Relaxed structures from a DFT study of these cases:
- an O vacancy with added NH near the interface of amorphous SiO2 on amorphous InGaZnO4
- an O vacancy near the interface of amorphous SiO2 on amorphous InGaZnO4

They can include metastable forms and reference structures, such as a clean host or a free molecule. Learned potentials proposed many of the starting structures, and made any amorphous part.

A periodic cell (Ga20HIn20NO149Si35Zn20), relaxed in r2SCAN:
246
Lattice="11 0 0 0 11 0 0 0 26.3236" pbc="T T T"
O 6.883 4.546 -0.003
Si 9.326 10.086 0.104
O 4.756 10.296 0.076
O 7.632 9.968 0.175
O 9.765 0.561 0.431
O 6.726 1.892 0.412
O 1.564 7.478 0.524
Zn 8.847 2.158 0.624
O 4.649 3.754 0.577
Zn 0.46 5.789 0.577
Ga 6.291 0.155 0.744
O 2.176 2.501 0.735
O 2.102 10.421 0.834
In 5.413 5.799 0.937
O 9.556 6.044 0.979
O 6.634 7.483 1.155
O 10.013 9.053 1.18
In 8.629 7.584 1.88
Ga 0.951 8.734 1.901
Zn 3.024 3.875 1.983
In 1.932 1.011 2.217
O 9.062 3.266 2.18
O 1.093 4.735 2.173
O 6.09 10.78 2.508
O 4.328 5.405 2.695
Zn 4.676 9.372 2.735
Ga 10.722 3.611 2.848
O 2.766 8.459 2.836
O 0.002 7.488 3.078
O 6.01 2.839 3.17
O 0.757 10.225 3.186
O 0.449 1.999 3.301
O 3.552 10.938 3.337
O 3.142 2.539 3.453
Zn 7.879 2.52 3.481
O 8.165 8.544 3.654
Ga 5.589 4.511 3.797
Zn 3.714 6.995 3.76
O 7.041 5.641 3.902
Zn 0.856 5.919 3.862
Zn 7.473 10.309 3.86
In 5.076 1.203 4.055
O 8.588 0.864 4.22
Ga 2.302 9.84 4.153
O 5.173 8.22 4.307
O 10.427 4.557 4.47
In 10.668 0.608 4.673
In 9.968 8.201 4.753
O 2.447 6.152 4.946
Zn 6.875 7.407 4.904
Ga 2.578 2.205 5.189
In 8.466 4.938 5.338
O 6.249 10.888 5.3
O 1.748 0.553 5.423
O 7.355 3.178 5.545
O 4.806 4.584 5.466
O 2.678 9.036 5.722
O 8.635 6.941 5.832
O 10.242 9.905 5.815
O 4.244 1.823 5.93
Zn 5.13 9.336 6.007
O 0.203 7.093 6.098
O 10.175 1.913 6.274
O 1.915 3.578 6.27
Zn 10.938 3.699 6.295
Ga 3.202 4.989 6.319
In 7.994 1.256 6.351
Ga 1.939 7.518 6.453
Ga 5.721 3.594 6.773
O 6.32 8.007 6.995
O 9.52 4.77 7.255
In 2.173 10.554 7.291
O 3.018 6.422 7.449
Ga 9.992 6.606 7.466
O 6.189 1.959 7.578
O 4.316 10.178 7.582
Ga 4.627 1.008 7.723
O 6.676 4.964 7.693
Zn 10.563 9.456 7.681
O 4.062 3.979 7.922
Ga 7.57 8.932 7.994
N 7.888 10.814 7.958
O 1.503 8.668 8.116
O 9.262 8.155 8.246
O 2.865 1.318 8.317
Zn 10.517 1.712 8.274
O 0.418 0.027 8.43
Zn 5.74 6.659 8.408
H 8.821 10.873 8.378
O 8.666 2.28 8.465
Ga 2.502 3.101 8.524
Ga 8.009 4.007 8.629
O 0.668 3.299 8.796
O 0.354 6.204 8.767
Ga 7.084 1.241 9.289
In 2.267 7.019 9.39
O 4.366 7.647 9.478
O 5.191 0.665 9.669
Ga 10.794 4.712 9.655
O 6.898 8.838 9.747
In 4.868 9.594 9.815
O 6.74 3.173 9.891
Zn 5.009 4.082 9.901
O 8.955 4.987 9.898
Zn 1.018 9.768 10.072
O 3.279 3.102 10.307
O 6.176 5.929 10.457
O 3.349 5.66 10.622
O 2.914 10.146 10.739
O 10.324 10.354 10.788
O 7.759 0.618 10.943
In 3.222 1.158 10.942
In 8.423 9.521 10.996
O 1.391 8.067 11.1
Ga 7.893 5.832 11.215
O 0.516 4.998 11.335
Ga 4.715 6.715 11.332
O 9.761 2.568 11.387
Zn 2.353 4.288 11.542
O 8.921 7.296 11.679
Ga 10.557 0.939 11.751
In 7.711 2.629 11.761
O 1.286 1.599 11.881
O 4.771 8.487 12.051
O 5.685 2.514 12.338
In 0.171 6.917 12.352
Zn 10.512 3.874 12.608
O 7.624 4.622 12.578
In 2.711 8.952 12.748
O 7.596 9.435 12.912
O 3.591 1.107 13.043
O 4.557 5.695 13.085
O 9.933 0.081 13.337
O 2.19 6.877 13.403
Si 5.096 1.529 13.526
O 2.424 4.171 13.474
O 5.915 0.121 13.61
Zn 7.902 0.233 13.611
Zn 8.52 7.845 13.612
O 10.411 8.418 13.647
Ga 5.764 9.18 13.551
O 10.225 5.533 13.652
O 1.37 10.2 13.746
In 1.866 2.008 13.937
In 5.969 4.2 13.891
Si 3.104 5.617 13.905
O 8.195 2.105 13.988
O 10.835 2.69 14.112
Si 10.824 9.92 14.096
O 6.593 7.707 14.419
O 4.072 9.214 14.516
O 5.108 2.512 14.781
Si 9.445 2.545 14.949
Si 9.747 5.453 15.193
O 8.635 6.648 15.415
O 9.075 4.025 15.517
O 3.409 5.654 15.496
O 6.362 5.254 15.553
Si 6.973 6.7 15.64
O 10.33 10.043 15.652
O 2.111 2.009 15.918
O 0.019 5.681 16.144
Si 4.045 9.694 16.084
O 9.698 1.551 16.195
O 5.37 10.601 16.267
O 2.727 10.513 16.506
O 7.883 10.751 16.501
Si 9.485 0.009 16.631
Si 3.575 5.114 17.018
Si 2.462 1.015 17.106
O 4.393 3.746 17.062
O 6.635 7.37 17.068
O 4.217 8.463 17.103
Si 6.496 0.185 17.248
O 6.311 1.786 17.396
O 2.076 4.927 17.632
Si 0.565 5.496 17.64
Si 4.957 2.527 17.929
Si 5.24 7.493 17.889
O 3.78 1.419 17.981
O 4.419 6.113 17.985
O 1.258 0.982 18.187
O 9.947 10.753 18.15
O 0.554 6.983 18.291
O 10.576 4.532 18.495
O 6.421 10.537 18.734
Si 10.925 0.711 19.023
O 10.057 2.054 19.294
O 5.712 8.074 19.337
O 5.343 3.082 19.413
O 2.584 8.094 19.618
Si 1.137 7.37 19.732
Si 10.331 3.563 19.766
Si 5.839 9.603 19.907
O 0.304 0.022 20.426
O 3.114 4.008 20.431
O 4.315 9.958 20.35
O 0.144 8.389 20.503
O 1.321 6.019 20.589
O 0.649 3.501 20.691
Si 4.696 3.843 20.663
O 9.108 4.107 20.707
O 5.262 5.353 20.866
Si 3.313 8.812 20.882
Si 1.767 4.563 21.098
Si 0.594 9.722 21.322
O 6.706 9.769 21.256
O 2.157 9.558 21.731
O 4.04 7.647 21.76
O 4.954 3.006 22.024
Si 5.013 6.394 22.077
Si 8.818 3.954 22.291
O 6.479 6.949 22.429
O 7.532 3.022 22.544
O 1.925 4.694 22.696
O 10.792 9.846 22.698
Si 6.724 10.355 22.785
O 6.05 0.824 22.876
O 8.896 8.033 22.857
Si 6.095 2.423 23
O 10.154 3.406 23.015
O 8.538 5.398 23.043
O 8.3 10.594 23.121
Si 7.849 6.875 23.236
O 4.378 5.548 23.337
Si 9.419 9.476 23.415
O 6.051 9.354 23.839
Si 2.926 5.045 23.9
O 5.767 2.881 24.525
Si 10.572 3.422 24.586
O 2.362 6.335 24.724
O 0.743 2.338 24.831
O 2.975 3.684 24.796
O 7.573 6.922 24.845
O 9.709 9.425 24.997
O 2.99 0.907 25.141
O 2.838 9.078 25.09
O 10.91 4.916 25.174
O 9.137 3.158 25.338
Si 2.252 2.358 25.441
In 8.71 5.256 25.631
In 6.175 8.455 25.642
Si 2.759 7.561 25.71
Si 3.155 10.463 25.916
Si 5.95 3.208 26.098
O 4.312 7.264 26.182

A periodic cell (Ga20HIn20NO149Si35Zn20), relaxed in r2SCAN:
246
Lattice="11 0 0 0 11 0 0 0 26.3236" pbc="T T T"
Si 9.307 10.103 0.121
O 4.728 10.301 0.137
O 7.612 9.986 0.202
O 6.713 1.906 0.416
O 9.739 0.57 0.496
O 1.556 7.485 0.522
O 4.642 3.767 0.57
Zn 0.475 5.788 0.559
Ga 6.271 0.176 0.749
Zn 8.831 2.179 0.654
O 2.167 2.518 0.726
O 2.051 10.431 0.812
In 5.427 5.805 0.943
O 9.573 6.031 0.991
O 6.674 7.471 1.164
O 10.005 9.046 1.164
In 8.67 7.558 1.941
Ga 0.91 8.75 1.895
Zn 3.013 3.892 1.981
In 1.872 1.022 2.187
O 9.042 3.295 2.203
O 1.092 4.771 2.18
O 6.075 10.855 2.536
O 4.324 5.404 2.686
Zn 4.648 9.383 2.727
O 2.675 8.475 2.836
Ga 10.701 3.677 2.856
O 10.921 7.528 3.099
O 6.014 2.899 3.193
O 0.713 10.263 3.173
O 0.416 2.045 3.274
O 3.52 10.929 3.287
O 3.116 2.531 3.435
Zn 7.884 2.62 3.555
Zn 3.624 6.983 3.693
O 8.168 8.615 3.657
Ga 5.615 4.583 3.812
Zn 7.51 10.381 3.801
O 7.068 5.71 3.899
Zn 0.817 5.981 3.883
In 4.991 1.269 3.95
O 5.104 8.17 4.228
Ga 2.255 9.871 4.151
O 8.531 0.924 4.324
O 10.407 4.623 4.478
In 10.666 0.674 4.654
In 9.969 8.302 4.813
O 2.419 6.16 4.934
Zn 6.843 7.488 4.877
Ga 2.573 2.214 5.197
O 6.044 10.645 5.203
O 1.757 0.552 5.384
In 8.482 5.086 5.406
O 7.431 3.293 5.538
O 4.826 4.615 5.475
O 2.664 9.024 5.71
O 10.354 9.999 5.838
O 4.261 1.807 5.867
O 8.59 7.092 5.861
Zn 4.796 9.082 6.022
O 0.185 7.13 6.122
H 6.465 10.859 6.058
O 10.323 2.021 6.286
O 1.945 3.607 6.254
Zn 10.98 3.856 6.329
Ga 3.199 5.034 6.277
In 8.225 1.527 6.459
Ga 1.88 7.58 6.572
Ga 5.722 3.64 6.802
O 6.198 7.966 6.957
O 9.565 4.917 7.291
In 2.041 10.565 7.292
O 6.196 1.969 7.493
O 2.986 6.414 7.452
Ga 10.001 6.79 7.55
O 4.251 10.187 7.552
Ga 4.604 1.014 7.692
O 6.715 5.001 7.687
Zn 9.819 10.147 7.744
N 7.875 10.828 7.739
O 4.096 3.999 7.928
Ga 7.444 8.978 7.906
O 2.826 1.349 8.223
O 1.652 8.69 8.212
O 9.182 8.289 8.276
Zn 10.599 1.831 8.363
O 8.714 2.352 8.446
O 0.355 0.08 8.457
Ga 2.538 3.128 8.513
Zn 5.769 6.647 8.451
Ga 7.993 4.05 8.68
O 0.713 3.417 8.771
O 0.347 6.336 8.841
Ga 7.128 1.121 9.174
In 2.326 6.999 9.436
O 4.391 7.613 9.504
O 5.196 0.673 9.581
Ga 10.811 4.801 9.646
O 6.829 8.895 9.672
In 4.798 9.604 9.74
O 6.736 3.158 9.853
O 8.977 4.977 9.938
Zn 5.005 4.043 9.952
Zn 0.96 9.634 9.963
O 3.269 3.057 10.303
O 6.224 5.936 10.484
O 3.416 5.594 10.627
O 2.905 10.128 10.717
O 7.772 0.572 10.844
O 10.345 10.266 10.813
In 8.418 9.465 10.903
In 3.186 1.127 10.958
O 1.425 8.031 11.136
O 0.533 4.976 11.339
Ga 7.92 5.812 11.261
O 9.76 2.49 11.364
Ga 4.751 6.696 11.359
Zn 2.361 4.258 11.548
Ga 10.57 0.866 11.744
In 7.699 2.558 11.698
O 8.94 7.284 11.68
O 1.278 1.577 11.892
O 4.763 8.46 12.066
O 5.686 2.478 12.311
In 0.2 6.888 12.384
Zn 10.484 3.828 12.568
O 7.658 4.548 12.569
In 2.717 8.934 12.747
O 7.591 9.422 12.837
O 3.593 1.089 13.05
O 4.592 5.665 13.097
O 9.945 0.046 13.349
O 2.217 6.841 13.411
Si 5.105 1.506 13.515
O 2.456 4.14 13.476
Ga 5.771 9.167 13.534
O 5.926 0.1 13.603
Zn 7.917 0.192 13.591
O 10.225 5.492 13.638
Zn 8.534 7.871 13.598
O 10.43 8.384 13.678
O 1.383 10.176 13.762
In 1.863 1.996 13.944
In 6.018 4.164 13.895
Si 3.135 5.585 13.911
O 8.197 2.065 13.966
O 10.834 2.675 14.098
Si 10.84 9.892 14.114
O 6.638 7.726 14.424
O 4.085 9.2 14.519
O 5.14 2.49 14.77
Si 9.441 2.516 14.929
Si 9.75 5.418 15.181
O 8.656 6.624 15.417
O 9.06 3.995 15.497
O 6.366 5.261 15.539
O 3.424 5.634 15.502
Si 6.998 6.696 15.637
O 10.341 10.021 15.667
O 2.123 1.991 15.922
O 0.03 5.632 16.13
Si 4.056 9.678 16.085
O 9.703 1.532 16.182
O 5.375 10.593 16.274
O 2.737 10.492 16.515
O 7.888 10.736 16.508
Si 9.49 10.994 16.634
Si 3.59 5.099 17.024
Si 2.47 0.996 17.11
O 4.4 3.726 17.062
O 6.655 7.359 17.068
O 4.233 8.446 17.104
Si 6.502 0.172 17.254
O 6.317 1.773 17.41
O 2.09 4.926 17.641
Si 0.571 5.478 17.631
Si 4.961 2.511 17.936
Si 5.259 7.477 17.887
O 3.784 1.404 17.991
O 4.443 6.094 17.988
O 1.262 0.967 18.187
O 9.948 10.747 18.157
O 0.539 6.97 18.274
O 10.589 4.516 18.495
O 6.427 10.524 18.742
Si 10.929 0.704 19.025
O 10.065 2.046 19.299
O 5.724 8.058 19.339
O 5.336 3.075 19.42
O 2.568 8.071 19.606
Si 1.112 7.365 19.717
Si 10.342 3.555 19.77
Si 5.832 9.588 19.907
O 4.3 9.938 20.327
O 0.31 0.023 20.432
O 3.121 4.054 20.433
O 0.127 8.394 20.484
O 1.278 6.02 20.588
O 0.659 3.492 20.698
Si 4.698 3.849 20.665
O 9.116 4.102 20.705
O 5.299 5.345 20.877
Si 3.303 8.791 20.865
Si 1.761 4.576 21.1
Si 0.59 9.714 21.317
O 6.676 9.756 21.27
O 4.038 7.63 21.744
O 2.151 9.532 21.725
O 4.933 3.004 22.026
Si 5.022 6.392 22.076
Si 8.812 3.956 22.285
O 6.476 6.969 22.446
O 7.517 3.033 22.535
O 1.921 4.716 22.698
O 10.796 9.841 22.699
Si 6.716 10.36 22.79
O 6.04 0.829 22.874
O 8.896 8.044 22.869
Si 6.084 2.428 22.995
O 10.138 3.398 23.021
O 8.538 5.404 23.03
O 8.298 10.609 23.092
Si 7.854 6.879 23.238
O 4.383 5.548 23.336
Si 9.414 9.496 23.411
Si 2.931 5.049 23.898
O 6.061 9.379 23.875
O 5.763 2.885 24.521
Si 10.566 3.419 24.588
O 2.382 6.332 24.743
O 0.74 2.335 24.826
O 2.976 3.68 24.782
O 7.585 6.92 24.848
O 9.684 9.479 24.997
O 2.995 0.911 25.147
O 2.848 9.08 25.096
O 10.911 4.917 25.164
Si 2.251 2.362 25.433
O 9.141 3.158 25.358
In 8.715 5.261 25.643
Si 2.766 7.567 25.723
In 6.204 8.449 25.662
Si 3.14 10.467 25.926
Si 5.942 3.219 26.091
O 4.319 7.281 26.211
O 6.883 4.551 26.314

A periodic cell (Ga20HIn20NO149Si35Zn20, charge +1, net moment 1 μB), relaxed in r2SCAN:
246
Lattice="11 0 0 0 11 0 0 0 26.3236" pbc="T T T"
Si 9.307 10.089 0.13
O 7.612 9.959 0.198
O 4.707 10.266 0.165
O 6.707 1.882 0.408
O 9.732 0.549 0.545
O 1.551 7.45 0.519
Zn 8.819 2.162 0.636
O 4.64 3.738 0.569
Zn 0.456 5.763 0.552
Ga 6.27 0.149 0.736
O 2.157 2.486 0.725
O 2.019 10.386 0.814
In 5.414 5.784 0.91
O 9.549 6.005 0.977
O 6.625 7.476 1.168
O 9.999 9.022 1.172
In 8.628 7.544 1.888
Ga 0.917 8.721 1.874
Zn 3.019 3.857 1.956
In 1.86 0.989 2.176
O 9.051 3.248 2.214
O 1.093 4.728 2.171
O 6.091 10.836 2.53
O 4.325 5.381 2.671
Zn 4.67 9.352 2.686
Ga 10.717 3.619 2.848
O 2.707 8.444 2.818
O 10.956 7.484 3.076
O 6.03 2.869 3.192
O 0.718 10.208 3.208
O 3.52 10.909 3.248
O 0.431 1.996 3.305
O 3.122 2.516 3.439
Zn 7.889 2.544 3.541
O 8.164 8.579 3.642
Zn 3.659 6.96 3.678
Ga 5.613 4.556 3.782
Zn 0.846 5.934 3.846
Zn 7.514 10.353 3.797
In 4.974 1.253 3.92
O 7.072 5.677 3.872
Ga 2.296 9.829 4.129
O 5.131 8.153 4.228
O 8.55 0.879 4.36
O 10.44 4.567 4.476
In 10.695 0.606 4.679
In 9.97 8.257 4.752
O 2.437 6.154 4.937
Zn 6.86 7.448 4.862
Ga 2.581 2.198 5.199
O 6.018 10.644 5.175
In 8.503 5.022 5.32
O 1.781 0.522 5.406
O 4.842 4.604 5.458
O 7.437 3.246 5.552
O 2.728 9.009 5.699
O 8.615 7.017 5.841
O 4.273 1.792 5.87
O 10.263 9.939 5.857
Zn 4.841 9.067 6.026
H 6.35 10.989 6.014
O 0.183 7.097 6.074
O 10.366 1.953 6.317
O 1.96 3.597 6.263
Zn 10.997 3.795 6.325
Ga 3.231 5.015 6.297
In 8.286 1.507 6.472
Ga 1.908 7.521 6.455
Ga 5.752 3.627 6.771
O 6.251 7.975 6.977
O 9.534 4.823 7.254
In 2.165 10.566 7.3
O 3.01 6.434 7.442
O 6.206 1.958 7.511
Ga 9.976 6.675 7.466
O 4.308 10.197 7.574
Ga 4.607 1.04 7.716
O 6.703 4.98 7.7
Zn 10.506 9.558 7.755
N 7.665 10.859 7.757
O 4.106 4.002 7.913
Ga 7.508 8.946 7.946
O 1.487 8.686 8.069
O 9.217 8.231 8.233
O 2.847 1.373 8.255
Zn 10.617 1.758 8.393
Zn 5.72 6.641 8.423
O 0.451 0.052 8.498
O 8.729 2.302 8.459
Ga 2.54 3.155 8.527
Ga 8.028 4.038 8.647
O 0.705 3.388 8.795
O 0.329 6.292 8.774
Ga 7.066 1.233 9.257
In 2.266 7.072 9.389
O 4.367 7.669 9.472
O 5.171 0.704 9.63
Ga 10.804 4.79 9.656
O 6.894 8.901 9.712
In 4.861 9.621 9.821
O 6.773 3.151 9.862
Zn 5.05 4.067 9.943
O 8.962 5.014 9.906
Zn 1.022 9.812 10.14
O 3.303 3.127 10.308
O 6.156 5.911 10.46
O 3.313 5.7 10.623
O 2.926 10.182 10.739
O 10.323 10.367 10.833
O 7.749 0.603 10.867
In 3.226 1.192 10.979
In 8.416 9.535 11.008
O 1.398 8.097 11.111
Ga 7.883 5.835 11.23
O 0.508 5.024 11.342
Ga 4.698 6.723 11.338
O 9.75 2.555 11.383
Zn 2.345 4.311 11.541
O 8.891 7.314 11.676
Ga 10.564 0.947 11.804
In 7.703 2.572 11.772
O 1.289 1.629 11.89
O 4.777 8.503 12.043
O 5.667 2.495 12.303
In 0.188 6.934 12.376
Zn 10.469 3.894 12.594
O 7.624 4.59 12.558
In 2.723 8.962 12.775
O 7.605 9.464 12.933
O 3.583 1.113 13.069
O 4.56 5.7 13.075
O 9.928 0.092 13.38
O 2.199 6.887 13.406
Si 5.097 1.535 13.524
O 2.427 4.184 13.469
O 5.915 0.13 13.62
O 10.207 5.55 13.647
Zn 8.518 7.854 13.617
Ga 5.769 9.186 13.556
O 10.409 8.426 13.653
O 1.367 10.206 13.741
Zn 7.901 0.208 13.775
In 5.985 4.214 13.893
Si 3.112 5.624 13.909
In 1.865 2.051 13.957
O 8.19 2.106 13.997
O 10.825 2.708 14.093
Si 10.829 9.923 14.117
O 6.593 7.7 14.399
O 4.079 9.212 14.52
O 5.129 2.533 14.766
Si 9.447 2.558 14.951
Si 9.745 5.468 15.198
O 8.635 6.663 15.422
O 9.073 4.037 15.514
O 3.421 5.657 15.494
O 6.368 5.263 15.556
Si 6.972 6.711 15.64
O 10.344 10.04 15.674
O 2.102 2.029 15.934
O 0.025 5.693 16.136
Si 4.042 9.697 16.091
O 9.717 1.558 16.187
O 5.376 10.591 16.269
O 2.727 10.528 16.49
O 7.885 10.778 16.458
Si 9.493 0.02 16.637
Si 3.578 5.114 17.02
Si 2.454 1.021 17.113
O 4.39 3.741 17.055
O 6.623 7.397 17.054
O 4.198 8.467 17.112
Si 6.5 0.184 17.247
O 6.304 1.782 17.398
O 2.077 4.937 17.625
Si 0.566 5.509 17.638
Si 4.952 2.528 17.933
Si 5.233 7.499 17.89
O 3.773 1.422 17.988
O 4.428 6.11 17.982
O 1.245 0.967 18.185
O 9.92 10.768 18.163
O 0.556 6.994 18.29
O 10.574 4.545 18.488
O 6.447 10.524 18.728
Si 10.912 0.721 19.031
O 10.05 2.069 19.288
O 5.713 8.071 19.337
O 5.342 3.094 19.41
O 2.586 8.09 19.625
Si 1.132 7.38 19.735
Si 10.329 3.577 19.76
Si 5.845 9.6 19.905
O 4.319 9.961 20.338
O 0.289 0.039 20.438
O 3.114 4.041 20.412
O 0.143 8.406 20.5
O 1.3 6.03 20.599
O 0.648 3.506 20.681
Si 4.692 3.86 20.655
O 9.109 4.126 20.705
O 5.271 5.364 20.872
Si 3.315 8.82 20.881
Si 1.762 4.573 21.089
Si 0.594 9.736 21.324
O 6.699 9.754 21.264
O 2.159 9.574 21.726
O 4.044 7.659 21.77
O 4.932 3.016 22.016
Si 5.012 6.402 22.083
Si 8.811 3.958 22.284
O 7.514 3.042 22.532
O 6.476 6.958 22.453
O 1.925 4.681 22.689
O 10.797 9.851 22.706
O 6.041 0.831 22.847
Si 6.717 10.362 22.783
O 8.898 8.043 22.887
Si 6.081 2.428 22.979
O 10.137 3.387 23.012
O 8.543 5.4 23.058
O 8.294 10.606 23.114
Si 7.854 6.879 23.245
O 4.375 5.548 23.34
Si 9.419 9.498 23.42
Si 2.926 5.023 23.89
O 6.04 9.391 23.869
O 5.755 2.867 24.512
Si 10.563 3.391 24.578
O 2.357 6.3 24.735
O 0.734 2.305 24.822
O 2.971 3.656 24.784
O 7.575 6.918 24.858
O 9.703 9.485 25.006
O 2.833 9.052 25.094
O 2.986 0.878 25.161
O 10.904 4.885 25.166
O 9.134 3.127 25.344
Si 2.244 2.335 25.427
In 8.709 5.236 25.61
In 6.18 8.436 25.638
Si 2.751 7.534 25.708
Si 3.121 10.432 25.931
Si 5.938 3.195 26.079
O 4.308 7.251 26.185
O 6.879 4.528 26.307

A periodic cell (Ga20HIn20NO149Si35Zn20, charge +1, net moment 1 μB), relaxed in r2SCAN:
246
Lattice="11 0 0 0 11 0 0 0 26.3236" pbc="T T T"
O 6.877 4.531 0
Si 9.321 10.07 0.114
O 4.734 10.273 0.098
O 7.627 9.95 0.189
O 6.724 1.874 0.408
O 9.773 0.537 0.468
O 1.543 7.458 0.52
Zn 8.847 2.134 0.558
O 4.644 3.727 0.576
Zn 0.436 5.772 0.577
Ga 6.28 0.138 0.736
O 2.15 2.489 0.736
O 2.075 10.402 0.835
In 5.391 5.782 0.914
O 9.528 6.027 0.975
O 6.589 7.484 1.161
O 10.001 9.027 1.188
In 8.588 7.573 1.85
Ga 0.922 8.709 1.888
Zn 3.01 3.853 1.968
O 9.07 3.231 2.136
In 1.897 0.991 2.208
O 1.071 4.71 2.182
O 6.072 10.772 2.508
O 4.306 5.383 2.68
Zn 4.649 9.351 2.688
Ga 10.707 3.578 2.844
O 2.75 8.433 2.821
O 0 7.458 3.082
O 6.006 2.81 3.165
O 0.732 10.2 3.192
O 0.451 1.984 3.348
O 3.524 10.915 3.327
Zn 7.864 2.441 3.36
O 3.14 2.521 3.456
Zn 3.695 6.97 3.741
O 8.148 8.519 3.65
Ga 5.555 4.478 3.78
O 7.013 5.603 3.88
Zn 0.835 5.88 3.86
Zn 7.439 10.278 3.86
In 5.047 1.179 4.027
Ga 2.286 9.8 4.134
O 8.57 0.84 4.203
O 5.149 8.213 4.288
O 10.381 4.507 4.478
In 10.647 0.56 4.679
In 9.946 8.138 4.745
Zn 6.84 7.37 4.849
O 2.433 6.12 4.943
Ga 2.553 2.182 5.18
In 8.414 4.902 5.314
O 6.219 10.882 5.304
O 1.731 0.532 5.429
O 4.773 4.555 5.449
O 7.267 3.159 5.587
O 2.659 9.004 5.709
O 8.597 6.91 5.835
O 10.284 9.828 5.83
O 4.249 1.842 5.926
Zn 5.099 9.308 5.996
O 0.196 7.01 6.08
In 7.941 1.28 6.31
O 10.119 1.843 6.306
O 1.875 3.543 6.288
Zn 10.89 3.62 6.279
Ga 3.18 4.954 6.309
Ga 1.94 7.467 6.434
Ga 5.662 3.522 6.752
O 6.253 7.917 6.97
O 9.449 4.69 7.241
In 2.096 10.488 7.276
O 3.085 6.408 7.435
Ga 10.034 6.482 7.458
N 8.214 10.481 7.5
O 6.152 1.834 7.632
O 4.28 10.142 7.588
Ga 4.529 0.974 7.68
O 6.591 4.912 7.686
Zn 10.537 9.325 7.704
O 4.007 3.903 7.902
Ga 7.611 8.681 7.92
O 1.469 8.583 8.072
O 2.771 1.264 8.246
Zn 10.406 1.62 8.314
Zn 5.595 6.595 8.349
O 9.282 7.97 8.307
H 8.742 10.785 8.329
O 8.512 2.198 8.47
Ga 2.402 3.037 8.474
O 0.342 10.929 8.453
Ga 7.978 4.015 8.601
O 0.422 6.047 8.71
O 0.567 3.191 8.798
In 2.26 6.984 9.379
Ga 6.803 1.512 9.455
O 4.329 7.673 9.487
O 6.923 9.13 9.596
O 5.043 0.718 9.712
Ga 10.783 4.633 9.685
In 4.815 9.623 9.793
O 6.64 3.328 9.945
Zn 4.856 4.149 9.852
O 8.95 4.954 9.888
Zn 0.956 9.78 10.119
O 3.155 3.072 10.26
O 6.247 6.116 10.416
O 3.457 5.6 10.57
O 2.854 10.151 10.759
O 10.286 10.423 10.85
O 7.672 0.71 10.866
In 3.159 1.164 10.993
In 8.366 9.646 11.017
O 1.36 8.044 11.051
Ga 7.908 5.864 11.196
O 0.526 5.013 11.334
Ga 4.755 6.755 11.327
O 9.756 2.592 11.426
Zn 2.359 4.302 11.533
O 8.923 7.34 11.659
Ga 10.555 0.975 11.854
In 7.73 2.665 11.86
O 1.27 1.643 11.96
O 4.779 8.542 12.028
O 5.691 2.521 12.344
In 0.132 6.95 12.342
Zn 10.552 3.901 12.64
O 7.596 4.674 12.575
In 2.704 8.966 12.749
O 7.587 9.503 12.927
O 3.589 1.126 13.07
O 4.553 5.75 13.069
O 9.903 0.101 13.411
O 2.182 6.905 13.373
Si 5.094 1.559 13.544
O 2.434 4.207 13.461
Zn 8.498 7.876 13.586
Ga 5.75 9.216 13.556
O 5.916 0.158 13.668
O 10.215 5.561 13.651
O 10.39 8.435 13.666
O 1.351 10.201 13.731
Zn 7.889 0.226 13.867
In 5.944 4.253 13.897
Si 3.103 5.658 13.898
In 1.892 2.07 13.995
O 8.2 2.138 14.033
O 10.841 2.719 14.139
Si 10.818 9.927 14.13
O 6.591 7.729 14.386
O 4.062 9.227 14.512
O 5.082 2.568 14.779
Si 9.457 2.588 14.989
Si 9.747 5.501 15.202
O 8.629 6.689 15.411
O 9.086 4.07 15.541
O 3.414 5.676 15.483
O 6.358 5.293 15.556
Si 6.968 6.741 15.631
O 10.354 10.057 15.694
O 2.084 2.055 15.972
O 0.025 5.74 16.138
Si 4.03 9.709 16.085
O 9.716 1.58 16.219
O 5.371 10.592 16.271
O 7.882 10.802 16.427
O 2.722 10.551 16.482
Si 9.493 0.036 16.648
Si 3.575 5.132 17.013
O 6.615 7.436 17.039
Si 2.447 1.031 17.135
O 4.38 3.756 17.06
O 4.18 8.478 17.106
Si 6.497 0.197 17.238
O 6.294 1.794 17.384
O 2.074 4.959 17.619
Si 0.565 5.535 17.639
Si 4.948 2.542 17.934
Si 5.228 7.521 17.882
O 3.77 1.433 18.002
O 4.432 6.127 17.97
O 1.24 0.948 18.206
O 9.895 10.779 18.178
O 0.563 7.015 18.301
O 10.57 4.565 18.478
O 6.465 10.537 18.717
Si 10.896 0.726 19.047
O 10.048 2.086 19.282
O 5.713 8.091 19.327
O 5.352 3.104 19.408
O 2.599 8.12 19.622
Si 1.154 7.394 19.742
Si 10.324 3.597 19.751
Si 5.861 9.617 19.9
O 4.338 9.985 20.339
O 3.115 4.008 20.418
O 0.257 0.046 20.457
O 0.161 8.408 20.515
O 1.345 6.038 20.591
O 0.645 3.524 20.666
Si 4.697 3.861 20.659
O 9.106 4.144 20.697
O 5.244 5.378 20.863
Si 3.327 8.849 20.881
Si 1.772 4.571 21.087
Si 0.598 9.744 21.336
O 6.725 9.772 21.251
O 2.171 9.611 21.718
O 4.046 7.683 21.769
O 4.959 3.024 22.019
Si 5.002 6.414 22.079
Si 8.82 3.969 22.279
O 6.473 6.955 22.437
O 7.538 3.032 22.531
O 1.924 4.676 22.688
O 10.81 9.838 22.723
Si 6.735 10.363 22.779
O 6.06 0.832 22.855
O 8.894 8.034 22.866
Si 6.102 2.43 22.985
O 10.164 3.42 22.992
O 8.534 5.401 23.058
O 8.31 10.597 23.127
Si 7.844 6.88 23.241
O 4.364 5.562 23.337
Si 9.426 9.476 23.422
O 6.05 9.375 23.841
Si 2.917 5.038 23.892
O 5.773 2.874 24.517
Si 10.569 3.417 24.563
O 2.337 6.323 24.717
O 0.735 2.329 24.822
O 2.967 3.68 24.8
O 7.56 6.923 24.852
O 9.707 9.42 25.007
O 2.819 9.066 25.09
O 2.982 0.897 25.154
O 10.898 4.902 25.178
O 9.123 3.144 25.295
Si 2.241 2.351 25.437
In 8.698 5.243 25.61
In 6.152 8.444 25.627
Si 2.736 7.546 25.701
Si 3.134 10.448 25.918
Si 5.947 3.192 26.089
O 4.291 7.248 26.171
